Relaxed structures from a DFT study of Ge on Si's site next to Ge on Si's site in SiO2 (P3221)

They can include metastable forms, forms that only their symmetry keeps from distorting, and reference structures, such as a clean host or a free molecule. Many lattices were held, and may come from another functional. Learned potentials proposed many of the starting structures, and made any amorphous part.

A supercell with the defect (2 Ge, 96 O and 46 Si atoms), relaxed in r2SCAN:
144
Lattice="-12.2981 4.2602 0 -2.4596 -12.7805 0 7.3788 4.2602 10.8321" pbc="T T T"
Si -6.085 -10.527 0.009
Si -3.596 -6.262 0.016
Si -8.525 -6.245 0.029
Si -10.98 -1.983 0.006
Si -8.544 2.254 0.02
O -4.621 -10.29 0.644
O -11.966 -6.097 0.607
O -9.512 -1.733 0.63
O -4.577 -1.748 0.622
O -11.979 2.527 0.611
O -7.058 -6.008 0.656
O -2.142 -6.001 0.664
O -7.082 2.485 0.658
O -2.15 -11.027 1.16
O -9.51 -6.774 1.201
O -4.599 -6.774 1.177
O -11.975 -2.479 1.181
O -7.031 -2.477 1.155
O -2.131 -2.494 1.156
O -9.542 1.759 1.191
O -4.622 1.755 1.182
Si -3.61 -10.786 1.804
Si -11.001 -6.62 1.794
Si -6.058 -6.526 1.816
Si -1.137 -6.512 1.828
Si -8.503 -2.275 1.773
Si -3.591 -2.254 1.801
Si -11.017 1.994 1.796
Si -6.082 1.988 1.829
O -8.99 -3.724 2.306
O -11.532 -8.023 2.391
O -6.597 -7.909 2.45
O -1.658 -7.91 2.44
O 0.72 -3.654 2.395
O -4.125 -3.637 2.438
O -6.606 0.603 2.471
O -1.664 0.612 2.455
O -3.537 -9.664 2.966
O -11.036 -5.564 3.019
O -5.98 -5.414 2.986
O -1.096 -5.411 3.018
O -8.454 -1.204 2.987
O 1.322 -1.183 2.997
O -3.537 -1.139 2.972
O -6.014 3.116 2.988
Si -7.543 -8.505 3.618
Si -2.589 -8.528 3.608
Ge -10.024 -4.28 3.59
Si -5.044 -4.261 3.614
Si -0.212 -4.194 3.603
Si -7.535 -0.039 3.631
Si -2.621 0.022 3.617
Si -10.004 4.213 3.602
O -11.102 -3.015 4.1
O -8.476 -7.335 4.234
O -1.165 -3.022 4.178
O 1.39 1.128 4.236
O -3.565 1.185 4.219
O -3.517 -7.379 4.255
O -5.984 -3.127 4.269
O -8.487 1.095 4.269
O -1.655 -9.152 4.769
O -4.094 -4.873 4.773
O -6.592 -0.639 4.799
O -1.714 -0.56 4.826
O -9.065 3.606 4.769
O -4.156 3.673 4.8
O -9.027 -4.819 4.912
O 0.719 -4.644 4.854
Si -8.515 -6.261 5.446
Si -3.57 -6.255 5.415
Ge 1.306 -6.166 5.442
Si -6.041 -2.013 5.439
Si -1.173 -1.965 5.409
Si -8.546 2.226 5.423
Si 1.322 2.241 5.407
Si -3.62 2.278 5.413
O -2.099 -6.016 6.042
O 0.3 -1.762 6.036
O -9.367 -1.702 6.006
O -7.037 -6.062 6.054
O -4.574 -1.754 6.055
O -7.084 2.473 6.058
O -2.154 2.493 6.053
O 2.784 2.47 6.052
O -4.563 -6.758 6.59
O -6.997 -2.532 6.64
O -2.133 -2.509 6.593
O 2.752 -2.522 6.596
O -4.612 1.754 6.576
O 0.31 1.75 6.572
O -7.049 5.981 6.604
O 0.345 -6.773 6.758
Si -6.033 -6.549 7.221
Si -8.474 -2.271 7.237
Si -3.594 -2.267 7.235
Si 1.283 -2.276 7.216
Si -6.071 1.989 7.221
Si -1.151 1.984 7.217
Si 3.779 1.97 7.225
Si -1.167 -6.51 7.271
O 3.215 -7.895 7.84
O -1.73 -7.895 7.864
O -4.127 -3.652 7.867
O 0.747 -3.657 7.86
O -6.581 0.604 7.869
O -1.672 0.602 7.866
O 3.251 0.584 7.859
O -4.097 4.846 7.859
O -5.991 -5.43 8.386
O -1.158 -5.385 8.432
O 3.864 -5.431 8.422
O -3.538 -1.154 8.406
O 1.356 -1.157 8.385
O -6.003 3.116 8.38
O -1.094 3.093 8.395
O 3.831 3.099 8.382
Si 2.292 -8.518 9.015
Si -5.07 -4.273 9.026
Si -0.179 -4.256 9.046
Si -7.503 -0.01 9.045
Si -2.608 0 9.042
Si 2.306 -0.019 9.024
Si -5.062 4.26 9.018
Si -0.176 4.251 9.038
O -6.03 -3.135 9.648
O -5.995 5.419 9.641
O 1.353 -7.387 9.677
O -1.09 -3.095 9.689
O 3.861 -3.124 9.688
O 1.388 1.148 9.654
O -3.542 1.152 9.677
O -1.117 5.382 9.698
O -4.139 -4.882 10.201
O 0.768 -4.883 10.197
O -6.554 -0.617 10.204
O -1.678 -0.605 10.218
O 3.237 -0.631 10.196
O -4.14 3.654 10.199
O 0.802 3.654 10.179
O 5.703 3.657 10.174
Si -6.065 -2.024 10.823
Si 1.341 2.274 10.814
Si 6.235 2.275 10.81
